Relaxed structures from a DFT study of Si substituting for Al at the coincidence interface of RhAl(110) with O-terminated α-quartz SiO2(0001)

They can include metastable forms and reference structures, such as a clean host or a free molecule. Learned potentials proposed many of the starting structures, and made any amorphous part.

A periodic cell (Al60O72Rh61Si31), relaxed in r2SCAN with the first 38 atoms held:
224
Lattice="0 8.4245 0 -14.8926 0 0 0.5693 0.2004 23.4122" pbc="T T T"
Al -10.177 3.389 0.026
Al -4.3 7.672 0.021
Rh -2.67 1.131 0.125
Al -13.15 7.569 0.123
Rh -14.691 1.071 0.217
Rh -8.863 1.084 0.192
Rh -11.723 1.167 0.22
Rh -5.828 1.233 0.186
Rh -11.788 5.259 0.218
Rh -14.634 5.407 0.199
Rh -8.808 5.444 0.193
Rh -5.75 5.397 0.224
Rh -2.781 5.425 0.198
Si -7.641 7.001 20.704
Si -2.621 7.114 20.727
Si -10.2 2.523 20.787
Si -0.187 2.791 20.788
Si -5.125 2.963 20.756
Si -12.622 6.789 20.821
O -1.437 8.027 21.31
O -3.936 3.695 21.536
O -11.61 2.44 21.59
O -14.025 6.661 21.62
O -8.972 6.839 21.62
O -6.437 7.47 21.654
O -1.427 2.673 21.831
O -6.325 2.757 21.832
O -9.073 2.814 21.922
O -14.063 3.468 21.922
O -3.625 6.866 21.979
O -11.574 7.216 22.04
Al -0.347 7.653 22.608
Al -12.498 3.417 22.828
Al -9.851 7.687 22.899
Al -3.614 3.521 23.243
Al -6.742 3.625 23.315
Al -0.682 3.595 23.274
Al -6.664 7.776 23.361
Al -1.288 1.236 2.144
Al -7.28 1.258 2.139
Al -4.258 1.265 2.083
Rh -2.772 3.335 2.109
Rh -14.692 3.361 2.128
Al -7.256 5.481 2.131
Al -1.297 5.467 2.116
Al -10.227 1.247 2.178
Al -13.204 1.257 2.171
Rh -11.708 3.343 2.186
Rh -8.721 3.373 2.162
Rh -5.762 3.368 2.157
Al -13.199 5.446 2.194
Al -10.232 5.475 2.169
Al -4.266 5.464 2.152
Rh -14.705 7.538 2.188
Rh -11.683 7.564 2.185
Rh -8.732 7.579 2.188
Rh -5.76 7.595 2.162
Rh -2.792 7.592 2.163
Rh -2.786 1.269 4.248
Al -13.201 3.355 4.218
Al -10.228 3.366 4.231
Al -7.237 3.371 4.232
Al -4.274 3.359 4.194
Al -1.285 3.356 4.179
Rh -2.782 5.457 4.238
Al -13.199 7.569 4.21
Al -7.259 7.583 4.226
Al -4.264 7.584 4.207
Al -1.302 7.567 4.219
Rh -14.691 1.248 4.252
Rh -11.709 1.257 4.29
Rh -8.735 1.28 4.285
Rh -5.76 1.265 4.258
Rh -14.697 5.463 4.269
Rh -11.708 5.473 4.284
Rh -8.73 5.473 4.282
Rh -5.762 5.485 4.266
Al -10.206 7.576 4.256
Al -1.293 1.249 6.348
Rh -14.691 3.352 6.304
Rh -11.712 3.372 6.346
Rh -5.763 3.375 6.343
Rh -2.79 3.356 6.293
Al -1.3 5.466 6.347
Rh -14.684 7.579 6.315
Rh -11.716 7.579 6.345
Rh -5.768 7.584 6.338
Rh -2.791 7.576 6.304
Al -13.199 1.254 6.381
Al -10.219 1.265 6.405
Al -7.243 1.264 6.396
Al -4.282 1.257 6.368
Rh -8.738 3.38 6.351
Al -13.198 5.468 6.378
Al -10.221 5.473 6.397
Al -7.247 5.482 6.398
Al -4.275 5.471 6.36
Rh -8.728 7.589 6.358
Al -1.303 3.328 8.349
Rh -14.679 1.246 8.447
Rh -2.778 1.227 8.402
Rh -11.716 1.271 8.441
Al -13.229 3.369 8.443
Al -7.261 3.371 8.447
Al -4.269 3.364 8.433
Rh -2.79 5.466 8.36
Rh 0.197 5.466 8.378
Al -4.314 7.569 8.445
Al -1.252 7.589 8.393
Rh -8.732 1.26 8.462
Rh -5.754 1.253 8.46
Al -10.23 3.369 8.49
Rh -11.717 5.456 8.463
Rh -8.731 5.498 8.454
Rh -5.759 5.488 8.474
Al -13.222 7.565 8.466
Al -10.249 7.584 8.451
Al -7.224 7.599 8.524
Rh -11.795 3.252 10.413
Rh -8.726 3.329 10.401
Rh -5.73 3.292 10.412
Rh -2.767 3.476 10.376
Rh 0.028 3.493 10.356
Rh -2.707 7.395 10.355
Rh -11.779 7.545 10.394
Rh -8.788 7.532 10.408
Rh 0.115 7.325 10.467
Rh -5.693 7.592 10.551
Al -13.358 1.216 10.716
Al -4.053 1.208 10.689
Rh -1.339 1.231 10.711
Al -10.271 1.295 10.701
Al -7.266 5.557 10.661
Al -13.185 5.423 10.774
Al -10.196 5.457 10.757
Al -7.188 1.255 10.907
Si -1.389 5.393 10.872
Al -4.285 5.497 10.874
O -9.843 0.306 12.132
O -12.644 4.462 12.199
O -7.09 4.648 12.192
O -13.523 1.432 12.434
O -4.087 1.408 12.535
O -10.378 5.652 12.497
O -7.576 1.444 12.632
Al -3.995 3.242 12.644
Al -1.764 7.498 12.577
O -4.586 5.083 12.686
O -1.461 5.619 12.67
O -5.48 7.603 12.795
O -0.243 7.915 13.229
Si -8.758 0.587 13.326
Si -11.481 4.807 13.305
Si -6.06 4.807 13.409
Si -4.519 0.177 13.524
O -2.567 3.354 13.591
Si -13.985 0.529 13.668
O -10.749 3.499 13.921
O -8.155 7.635 13.93
O -5.451 3.325 13.983
Si -1.635 4.579 13.95
O -3.014 7.818 13.982
O -12.719 8.119 14.255
O -0.226 4.011 14.482
O -12.206 5.55 14.545
O -9.533 1.294 14.562
O -6.772 5.51 14.666
O -4.938 0.935 14.898
O 0.301 1.421 14.872
O -2.298 5.525 15.085
Si -10.287 2.581 15.16
Si -7.708 6.76 15.191
Si -12.631 6.897 15.306
Si -5.353 2.417 15.385
Si -2.776 7.001 15.466
Si -0.157 2.787 15.554
O -11.608 2.212 16.021
O -6.798 2.415 16.037
O -9.053 6.33 15.992
O -14.074 6.732 16.025
O -1.614 2.588 16.218
O -9.256 3.299 16.193
O -4.205 6.956 16.151
O -4.224 3.064 16.334
O -6.775 7.542 16.256
O -11.536 7.195 16.446
O -1.635 7.694 16.358
O -13.997 3.19 16.694
Si -7.912 3.021 17.041
Si -10.077 6.971 17.077
Si -0.258 7.225 17.112
Si -5.44 7.343 17.134
Si -12.517 2.827 17.201
Si -2.845 2.93 17.192
O -7.396 4.416 17.646
O -9.587 8.422 17.583
O -11.907 4.198 17.781
O -5.141 0.321 17.871
O -2.551 4.311 17.98
O 0.275 8.498 17.952
O -0.542 5.994 18.112
O -5.556 6.148 18.201
O -2.978 1.738 18.265
O -8.101 1.991 18.265
O -12.603 1.739 18.39
O -10.172 6.023 18.391
Si -8.851 0.688 18.838
Si -6.459 4.972 18.839
Si -4.041 0.756 18.981
Si -11.091 4.853 19.003
Si -1.425 4.942 18.958
Si -13.615 0.686 19.06
O -5.541 3.787 19.42
O -0.461 3.773 19.542
O -3.297 7.839 19.455
O -7.822 8.073 19.498
O -10.185 3.744 19.724
O -12.713 7.947 19.715
O -9.901 1.148 19.99
O -7.355 5.556 20.037
O -12.134 5.433 20.112
O 0.43 1.423 20.224
O -4.714 1.479 20.239
O -2.103 5.676 20.208

A periodic cell (Al60O72Rh61Si31), relaxed in r2SCAN with the first 38 atoms held:
224
Lattice="0 8.4245 0 -14.8926 0 0 0.5693 0.2004 23.4122" pbc="T T T"
Al -10.177 3.389 0.026
Al -4.3 7.672 0.021
Rh -2.67 1.131 0.125
Al -13.15 7.569 0.123
Rh -14.691 1.071 0.217
Rh -8.863 1.084 0.192
Rh -11.723 1.167 0.22
Rh -5.828 1.233 0.186
Rh -11.788 5.259 0.218
Rh -14.634 5.407 0.199
Rh -8.808 5.444 0.193
Rh -5.75 5.397 0.224
Rh -2.781 5.425 0.198
Si -7.641 7.001 20.704
Si -2.621 7.114 20.727
Si -10.2 2.523 20.787
Si -0.187 2.791 20.788
Si -5.125 2.963 20.756
Si -12.622 6.789 20.821
O -1.437 8.027 21.31
O -3.936 3.695 21.536
O -11.61 2.44 21.59
O -14.025 6.661 21.62
O -8.972 6.839 21.62
O -6.437 7.47 21.654
O -1.427 2.673 21.831
O -6.325 2.757 21.832
O -9.073 2.814 21.922
O -14.063 3.468 21.922
O -3.625 6.866 21.979
O -11.574 7.216 22.04
Al -0.347 7.653 22.608
Al -12.498 3.417 22.828
Al -9.851 7.687 22.899
Al -3.614 3.521 23.243
Al -6.742 3.625 23.315
Al -0.682 3.595 23.274
Al -6.664 7.776 23.361
Al -1.285 1.239 2.144
Al -7.278 1.261 2.136
Al -4.254 1.269 2.082
Rh -2.768 3.34 2.115
Rh -14.69 3.364 2.131
Al -7.255 5.485 2.129
Al -1.294 5.471 2.117
Al -10.227 1.25 2.176
Al -13.203 1.26 2.172
Rh -11.707 3.347 2.188
Rh -8.718 3.376 2.162
Rh -5.757 3.372 2.161
Al -13.199 5.45 2.195
Al -10.231 5.479 2.169
Al -4.261 5.469 2.153
Rh -14.703 7.541 2.194
Rh -11.682 7.566 2.186
Rh -8.729 7.582 2.189
Rh -5.756 7.598 2.164
Rh -2.788 7.596 2.167
Al -13.201 3.36 4.222
Al -10.225 3.371 4.228
Al -7.234 3.376 4.228
Al -4.266 3.364 4.194
Al -1.278 3.363 4.184
Rh -2.776 5.465 4.246
Al -13.197 7.574 4.214
Al -7.252 7.588 4.226
Al -4.256 7.588 4.21
Al -1.301 7.571 4.23
Rh -14.689 1.253 4.259
Rh -11.706 1.262 4.29
Rh -8.73 1.284 4.284
Rh -5.757 1.265 4.26
Rh -2.779 1.272 4.254
Rh -14.695 5.469 4.276
Rh -11.706 5.478 4.287
Rh -8.725 5.478 4.281
Rh -5.759 5.495 4.27
Al -10.204 7.58 4.254
Al -4.275 1.281 6.342
Rh -14.69 3.365 6.316
Rh -11.706 3.378 6.344
Rh -8.73 3.387 6.348
Rh -5.759 3.381 6.345
Rh -2.778 3.367 6.304
Al -4.265 5.461 6.341
Rh -14.684 7.58 6.323
Rh -11.71 7.587 6.346
Rh -2.807 7.577 6.336
Al -13.193 1.26 6.38
Al -10.212 1.272 6.401
Al -7.237 1.268 6.39
Al -1.289 1.252 6.356
Al -13.197 5.476 6.388
Al -10.216 5.48 6.394
Al -7.24 5.491 6.394
Al -1.292 5.475 6.367
Rh -8.715 7.596 6.354
Rh -5.733 7.591 6.374
Rh -14.674 1.248 8.429
Rh -5.727 1.228 8.448
Rh -2.807 1.189 8.375
Rh -11.701 1.279 8.441
Al -1.3 3.338 8.38
Al -13.209 3.374 8.432
Al -7.252 3.378 8.44
Al -4.269 3.368 8.421
Rh -8.716 5.504 8.447
Rh -2.813 5.503 8.367
Rh 0.201 5.479 8.422
Al -10.237 7.591 8.448
Si -4.336 7.574 8.448
Al -1.211 7.589 8.43
Rh -8.717 1.269 8.457
Al -10.217 3.38 8.484
Rh -11.707 5.468 8.458
Rh -5.728 5.531 8.462
Al -13.209 7.575 8.479
Al -7.242 7.607 8.517
Rh 0.115 3.399 10.337
Rh -2.778 7.48 10.301
Rh -11.768 3.281 10.405
Rh -8.711 3.343 10.395
Rh -5.738 3.308 10.394
Rh -2.809 3.437 10.353
Rh -11.743 7.548 10.396
Rh -8.774 7.536 10.406
Rh 0.173 7.441 10.501
Rh -5.657 7.596 10.506
Al -13.294 1.234 10.714
Al -4.076 1.248 10.706
Al -10.252 1.316 10.695
Rh -1.363 1.252 10.676
Al -7.253 5.567 10.654
Al -13.209 5.443 10.765
Al -1.335 5.398 10.817
Al -10.184 5.461 10.768
Al -7.175 1.261 10.893
Al -4.248 5.492 10.897
O -9.831 0.317 12.123
O -12.638 4.486 12.184
O -7.081 4.656 12.185
O -13.406 1.487 12.437
O -4.088 1.424 12.549
O -10.374 5.67 12.507
Al -1.79 7.47 12.538
O -7.559 1.447 12.618
Al -3.989 3.256 12.655
O -4.585 5.093 12.701
O -1.453 5.648 12.69
O -5.467 7.613 12.762
O -0.221 7.997 13.016
Si -8.744 0.597 13.315
Si -11.483 4.82 13.301
Si -6.062 4.811 13.412
Si -4.517 0.179 13.518
Si -13.973 0.561 13.606
O -2.553 3.37 13.582
O -10.754 3.508 13.916
Si -1.632 4.607 13.947
O -8.144 7.647 13.925
O -5.454 3.328 13.985
O -3.008 7.819 13.975
O -12.76 8.108 14.236
O -9.519 1.31 14.548
O -0.23 4.025 14.49
O -12.217 5.551 14.542
O -6.781 5.516 14.664
O 0.236 1.409 14.801
O -4.953 0.927 14.893
Si -10.284 2.589 15.149
O -2.315 5.519 15.105
Si -7.718 6.765 15.189
Si -12.653 6.898 15.296
Si -5.361 2.412 15.382
Si -0.176 2.772 15.526
Si -2.787 7 15.464
O -11.598 2.202 16.012
O -6.806 2.414 16.032
O -9.073 6.339 15.975
O -14.096 6.73 16.014
O -4.22 6.967 16.141
O -1.624 2.578 16.211
O -9.259 3.31 16.188
O -4.231 3.054 16.333
O -6.791 7.539 16.266
O -11.555 7.211 16.431
O -1.646 7.699 16.354
O -13.999 3.134 16.665
Si -7.919 3.021 17.038
Si -10.098 6.973 17.065
Si -0.273 7.223 17.11
Si -5.449 7.343 17.135
Si -12.52 2.806 17.189
Si -2.85 2.923 17.188
O -7.399 4.414 17.647
O -9.602 8.415 17.586
O -11.934 4.184 17.78
O -5.15 0.319 17.875
O -2.559 4.3 17.982
O 0.269 8.49 17.951
O -0.554 5.988 18.105
O -5.556 6.143 18.197
O -2.982 1.73 18.26
O -8.112 1.986 18.257
O -12.599 1.72 18.38
O -10.195 6.011 18.368
Si -8.858 0.683 18.836
Si -6.46 4.97 18.839
Si -4.045 0.753 18.981
Si -11.108 4.843 18.994
Si -1.433 4.936 18.956
Si -13.618 0.681 19.057
O -5.543 3.785 19.419
O -0.463 3.773 19.541
O -3.301 7.837 19.456
O -7.825 8.071 19.495
O -10.195 3.739 19.717
O -12.716 7.944 19.713
O -9.901 1.146 19.992
O -7.355 5.556 20.036
O -12.139 5.432 20.11
O 0.432 1.425 20.219
O -4.714 1.479 20.239
O -2.106 5.675 20.206

A periodic cell (Al60O72Rh61Si31), relaxed in r2SCAN with the first 38 atoms held:
224
Lattice="0 8.4245 0 -14.8926 0 0 0.5693 0.2004 23.4122" pbc="T T T"
Al -10.177 3.389 0.026
Al -4.3 7.672 0.021
Rh -2.67 1.131 0.125
Al -13.15 7.569 0.123
Rh -14.691 1.071 0.217
Rh -8.863 1.084 0.192
Rh -11.723 1.167 0.22
Rh -5.828 1.233 0.186
Rh -11.788 5.259 0.218
Rh -14.634 5.407 0.199
Rh -8.808 5.444 0.193
Rh -5.75 5.397 0.224
Rh -2.781 5.425 0.198
Si -7.641 7.001 20.704
Si -2.621 7.114 20.727
Si -10.2 2.523 20.787
Si -0.187 2.791 20.788
Si -5.125 2.963 20.756
Si -12.622 6.789 20.821
O -1.437 8.027 21.31
O -3.936 3.695 21.536
O -11.61 2.44 21.59
O -14.025 6.661 21.62
O -8.972 6.839 21.62
O -6.437 7.47 21.654
O -1.427 2.673 21.831
O -6.325 2.757 21.832
O -9.073 2.814 21.922
O -14.063 3.468 21.922
O -3.625 6.866 21.979
O -11.574 7.216 22.04
Al -0.347 7.653 22.608
Al -12.498 3.417 22.828
Al -9.851 7.687 22.899
Al -3.614 3.521 23.243
Al -6.742 3.625 23.315
Al -0.682 3.595 23.274
Al -6.664 7.776 23.361
Al -1.287 1.242 2.144
Al -7.277 1.263 2.136
Al -4.255 1.271 2.083
Rh -2.769 3.342 2.112
Rh -14.691 3.366 2.132
Al -7.253 5.485 2.13
Al -1.296 5.473 2.117
Al -13.205 1.263 2.171
Al -10.227 1.253 2.175
Rh -11.707 3.349 2.189
Rh -8.719 3.377 2.163
Rh -5.758 3.373 2.159
Al -13.201 5.451 2.195
Al -10.232 5.48 2.168
Al -4.262 5.47 2.154
Rh -14.703 7.543 2.192
Rh -11.684 7.568 2.189
Rh -8.731 7.583 2.191
Rh -5.756 7.599 2.163
Rh -2.789 7.597 2.166
Al -13.199 3.364 4.225
Al -10.226 3.374 4.23
Al -7.236 3.379 4.233
Al -4.267 3.367 4.196
Al -1.282 3.366 4.184
Rh -2.778 5.465 4.244
Al -13.201 7.577 4.214
Al -7.253 7.59 4.221
Al -4.258 7.591 4.21
Al -1.3 7.574 4.225
Rh -14.689 1.258 4.258
Rh -11.708 1.269 4.293
Rh -8.731 1.293 4.286
Rh -5.757 1.273 4.256
Rh -2.781 1.277 4.251
Rh -14.695 5.471 4.276
Rh -11.708 5.478 4.29
Rh -8.725 5.476 4.284
Rh -5.758 5.492 4.267
Al -10.204 7.584 4.251
Rh -14.685 3.371 6.314
Rh -5.763 3.385 6.339
Rh -2.782 3.37 6.302
Rh -14.682 7.583 6.324
Rh -11.714 7.592 6.347
Rh -5.766 7.594 6.334
Rh -2.784 7.582 6.312
Al -13.195 1.266 6.377
Al -10.212 1.259 6.379
Al -7.24 1.277 6.39
Al -4.278 1.268 6.363
Al -1.288 1.258 6.355
Rh -11.682 3.382 6.377
Rh -8.763 3.392 6.389
Al -13.197 5.479 6.387
Al -10.215 5.503 6.372
Al -7.242 5.49 6.394
Al -4.265 5.481 6.367
Al -1.296 5.478 6.37
Rh -8.721 7.599 6.354
Rh -14.66 1.248 8.428
Rh -2.776 1.234 8.386
Rh -11.677 1.311 8.427
Rh -8.751 1.296 8.446
Al -1.29 3.346 8.382
Al -13.239 3.381 8.43
Al -7.231 3.383 8.441
Al -4.271 3.372 8.429
Rh -11.675 5.441 8.444
Rh -14.681 5.491 8.424
Rh -8.746 5.489 8.437
Rh -2.788 5.479 8.393
Al -10.237 7.597 8.439
Al -4.321 7.58 8.436
Al -1.238 7.595 8.433
Rh -5.76 1.264 8.454
Si -10.22 3.38 8.482
Rh -5.762 5.5 8.469
Al -13.211 7.579 8.466
Al -7.222 7.61 8.512
Rh -8.785 3.364 10.339
Rh 0.121 3.41 10.344
Rh -2.747 7.481 10.35
Rh -11.709 3.306 10.352
Rh -5.747 3.308 10.411
Rh -2.802 3.429 10.365
Rh -8.772 7.549 10.389
Rh -11.752 7.553 10.371
Rh 0.186 7.448 10.499
Rh -5.704 7.602 10.546
Al -4.095 1.226 10.692
Al -13.279 1.258 10.705
Al -10.266 1.282 10.715
Rh -1.356 1.255 10.674
Al -7.269 5.563 10.657
Al -13.197 5.442 10.76
Al -1.327 5.403 10.827
Al -10.182 5.526 10.805
Al -7.196 1.278 10.892
Al -4.256 5.517 10.873
O -9.846 0.302 12.144
O -12.611 4.47 12.163
O -7.085 4.636 12.178
O -13.362 1.491 12.434
O -4.085 1.419 12.542
O -10.357 5.66 12.546
O -7.585 1.46 12.616
Al -3.995 3.252 12.648
Al -1.774 7.465 12.56
O -4.589 5.087 12.68
O -1.43 5.65 12.704
O -5.465 7.607 12.794
O -0.197 8.015 12.982
Si -8.75 0.592 13.324
Si -11.481 4.801 13.307
Si -6.063 4.807 13.402
Si -4.506 0.181 13.524
Si -13.947 0.564 13.593
O -2.553 3.372 13.567
O -10.762 3.485 13.921
O -8.135 7.646 13.923
O -5.449 3.329 13.983
Si -1.629 4.601 13.95
O -2.993 7.821 13.986
O -12.749 8.094 14.227
O -0.23 4.014 14.495
O -12.235 5.529 14.539
O -9.519 1.294 14.567
O -6.779 5.511 14.656
O 0.254 1.404 14.791
O -4.933 0.935 14.899
O -2.316 5.511 15.108
Si -10.284 2.577 15.16
Si -7.711 6.762 15.185
Si -12.651 6.885 15.29
Si -5.353 2.418 15.383
Si -0.173 2.758 15.526
Si -2.782 6.994 15.472
O -11.597 2.193 16.026
O -6.799 2.416 16.033
O -9.064 6.337 15.975
O -14.094 6.729 16.01
O -4.216 6.964 16.146
O -1.624 2.557 16.202
O -9.257 3.307 16.189
O -4.226 3.065 16.335
O -6.784 7.537 16.262
O -11.549 7.196 16.421
O -1.641 7.69 16.362
O -14.002 3.121 16.671
Si -7.915 3.019 17.038
Si -10.093 6.968 17.062
Si -0.263 7.223 17.113
Si -5.447 7.343 17.136
Si -12.52 2.805 17.197
Si -2.842 2.922 17.184
O -7.398 4.412 17.648
O -9.605 8.413 17.586
O -11.938 4.189 17.778
O -5.148 0.32 17.875
O 0.28 8.497 17.944
O -2.537 4.302 17.968
O -0.536 5.995 18.117
O -5.556 6.145 18.2
O -2.982 1.736 18.264
O -8.11 1.982 18.254
O -12.595 1.729 18.396
O -10.191 6.008 18.367
Si -8.859 0.681 18.835
Si -6.46 4.97 18.84
Si -4.044 0.755 18.982
Si -11.108 4.843 18.992
Si -1.423 4.939 18.956
Si -13.616 0.683 19.06
O -5.541 3.786 19.419
O -0.458 3.774 19.543
O -3.298 7.839 19.456
O -7.826 8.068 19.494
O -10.196 3.737 19.715
O -12.716 7.944 19.714
O -9.9 1.146 19.992
O -7.355 5.555 20.038
O -12.137 5.432 20.109
O 0.427 1.422 20.22
O -4.715 1.479 20.24
O -2.108 5.675 20.202

A periodic cell (Al60O72Rh61Si31), relaxed in r2SCAN with the first 38 atoms held:
224
Lattice="0 8.4245 0 -14.8926 0 0 0.5693 0.2004 23.4122" pbc="T T T"
Al -10.177 3.389 0.026
Al -4.3 7.672 0.021
Rh -2.67 1.131 0.125
Al -13.15 7.569 0.123
Rh -14.691 1.071 0.217
Rh -8.863 1.084 0.192
Rh -11.723 1.167 0.22
Rh -5.828 1.233 0.186
Rh -11.788 5.259 0.218
Rh -14.634 5.407 0.199
Rh -8.808 5.444 0.193
Rh -5.75 5.397 0.224
Rh -2.781 5.425 0.198
Si -7.641 7.001 20.704
Si -2.621 7.114 20.727
Si -10.2 2.523 20.787
Si -0.187 2.791 20.788
Si -5.125 2.963 20.756
Si -12.622 6.789 20.821
O -1.437 8.027 21.31
O -3.936 3.695 21.536
O -11.61 2.44 21.59
O -14.025 6.661 21.62
O -8.972 6.839 21.62
O -6.437 7.47 21.654
O -1.427 2.673 21.831
O -6.325 2.757 21.832
O -9.073 2.814 21.922
O -14.063 3.468 21.922
O -3.625 6.866 21.979
O -11.574 7.216 22.04
Al -0.347 7.653 22.608
Al -12.498 3.417 22.828
Al -9.851 7.687 22.899
Al -3.614 3.521 23.243
Al -6.742 3.625 23.315
Al -0.682 3.595 23.274
Al -6.664 7.776 23.361
Al -1.286 1.242 2.145
Al -7.276 1.263 2.136
Al -4.254 1.271 2.083
Rh -2.768 3.342 2.113
Rh -14.69 3.366 2.132
Al -7.252 5.487 2.129
Al -1.295 5.473 2.117
Al -13.204 1.263 2.171
Al -10.226 1.252 2.175
Rh -11.706 3.349 2.19
Rh -8.718 3.378 2.163
Rh -5.757 3.373 2.158
Al -13.2 5.453 2.195
Al -10.231 5.482 2.168
Al -4.261 5.471 2.154
Rh -14.702 7.544 2.193
Rh -11.683 7.569 2.188
Rh -8.73 7.584 2.19
Rh -5.756 7.599 2.163
Rh -2.788 7.598 2.165
Al -13.202 3.364 4.221
Al -10.224 3.375 4.223
Al -7.229 3.379 4.227
Al -4.265 3.367 4.197
Al -1.28 3.366 4.185
Rh -2.776 5.466 4.245
Al -13.196 7.578 4.218
Al -7.255 7.591 4.226
Al -4.256 7.591 4.21
Al -1.298 7.574 4.225
Rh -14.687 1.257 4.259
Rh -11.707 1.261 4.293
Rh -8.729 1.285 4.286
Rh -5.755 1.271 4.257
Rh -2.779 1.277 4.252
Rh -14.693 5.473 4.276
Rh -11.707 5.488 4.29
Rh -8.724 5.485 4.283
Rh -5.756 5.494 4.268
Al -10.202 7.585 4.255
Rh -14.685 3.371 6.315
Rh -11.706 3.382 6.343
Rh -8.728 3.391 6.347
Rh -5.756 3.386 6.341
Rh -2.779 3.371 6.302
Rh -14.674 7.584 6.324
Rh -5.77 7.595 6.334
Rh -2.782 7.582 6.313
Al -13.191 1.263 6.379
Al -10.211 1.294 6.38
Al -7.238 1.273 6.39
Al -4.276 1.269 6.364
Al -1.286 1.259 6.355
Al -13.196 5.484 6.386
Al -10.214 5.468 6.37
Al -7.24 5.494 6.393
Al -4.263 5.481 6.367
Al -1.293 5.478 6.37
Rh -11.679 7.595 6.387
Rh -8.749 7.601 6.39
Rh -8.75 1.246 8.448
Rh -2.774 1.234 8.386
Rh -14.659 1.253 8.427
Rh -11.672 1.262 8.435
Al -1.286 3.348 8.382
Al -13.203 3.382 8.424
Al -7.257 3.383 8.434
Al -4.267 3.374 8.429
Rh -14.679 5.488 8.424
Rh -11.678 5.499 8.439
Rh -8.747 5.537 8.434
Rh -2.785 5.481 8.393
Si -10.241 7.599 8.437
Al -4.318 7.58 8.437
Al -1.235 7.596 8.435
Rh -5.758 1.267 8.455
Al -10.214 3.388 8.474
Rh -5.762 5.498 8.471
Al -13.234 7.582 8.475
Al -7.194 7.612 8.519
Rh 0.133 3.407 10.339
Rh -11.687 7.549 10.336
Rh -8.829 7.54 10.35
Rh -11.764 3.296 10.39
Rh -8.707 3.35 10.382
Rh -5.742 3.307 10.406
Rh -2.796 3.429 10.364
Rh -2.743 7.482 10.352
Rh 0.193 7.448 10.503
Rh -5.704 7.602 10.55
Al -13.279 1.238 10.709
Al -4.09 1.228 10.69
Rh -1.35 1.259 10.673
Al -10.252 1.359 10.723
Al -7.268 5.579 10.656
Al -10.179 5.437 10.802
Al -1.322 5.399 10.824
Al -13.192 5.46 10.759
Al -7.188 1.266 10.896
Al -4.253 5.512 10.868
O -9.842 0.307 12.112
O -12.634 4.496 12.179
O -7.09 4.658 12.182
O -13.36 1.475 12.438
O -4.086 1.417 12.54
O -10.359 5.65 12.537
O -7.576 1.438 12.622
Al -3.999 3.251 12.645
Al -1.771 7.463 12.562
O -4.588 5.087 12.677
O -1.43 5.646 12.7
O -5.466 7.604 12.801
O -0.195 8.002 12.996
Si -8.757 0.579 13.313
Si -11.486 4.804 13.311
Si -6.061 4.814 13.402
Si -4.504 0.181 13.525
Si -13.947 0.556 13.602
O -2.556 3.371 13.566
O -10.775 3.479 13.917
Si -1.631 4.599 13.948
O -8.157 7.628 13.914
O -5.452 3.331 13.979
O -2.991 7.82 13.986
O -12.746 8.093 14.239
O -9.535 1.284 14.548
O -0.232 4.012 14.492
O -12.22 5.532 14.554
O -6.777 5.51 14.662
O 0.253 1.402 14.794
O -4.928 0.939 14.899
O -2.316 5.511 15.105
Si -10.29 2.57 15.152
Si -7.716 6.759 15.183
Si -12.648 6.885 15.302
Si -5.351 2.422 15.38
Si -0.172 2.758 15.527
Si -2.783 6.993 15.471
O -11.597 2.188 16.027
O -6.796 2.414 16.032
O -9.065 6.334 15.98
O -14.094 6.725 16.015
O -4.218 6.965 16.142
O -1.623 2.559 16.204
O -9.254 3.296 16.175
O -4.225 3.071 16.331
O -6.786 7.544 16.251
O -11.551 7.198 16.436
O -1.642 7.688 16.363
O -14 3.124 16.669
Si -7.916 3.016 17.033
Si -10.091 6.967 17.068
Si -0.264 7.223 17.115
Si -5.451 7.344 17.13
Si -12.519 2.805 17.196
Si -2.844 2.923 17.184
O -7.405 4.41 17.647
O -9.601 8.413 17.586
O -11.934 4.188 17.776
O -5.151 0.318 17.874
O 0.279 8.497 17.945
O -2.539 4.302 17.97
O -0.538 5.995 18.12
O -5.564 6.143 18.191
O -2.986 1.735 18.26
O -8.111 1.982 18.252
O -12.597 1.731 18.397
O -10.188 6.008 18.373
Si -8.858 0.682 18.836
Si -6.464 4.969 18.837
Si -4.046 0.754 18.98
Si -11.107 4.843 18.994
Si -1.425 4.939 18.958
Si -13.616 0.683 19.061
O -5.543 3.787 19.419
O -0.458 3.773 19.542
O -3.299 7.839 19.456
O -7.824 8.07 19.495
O -10.196 3.737 19.715
O -12.715 7.944 19.714
O -9.9 1.146 19.992
O -7.357 5.556 20.035
O -12.139 5.432 20.109
O 0.427 1.422 20.221
O -4.716 1.479 20.238
O -2.109 5.674 20.204
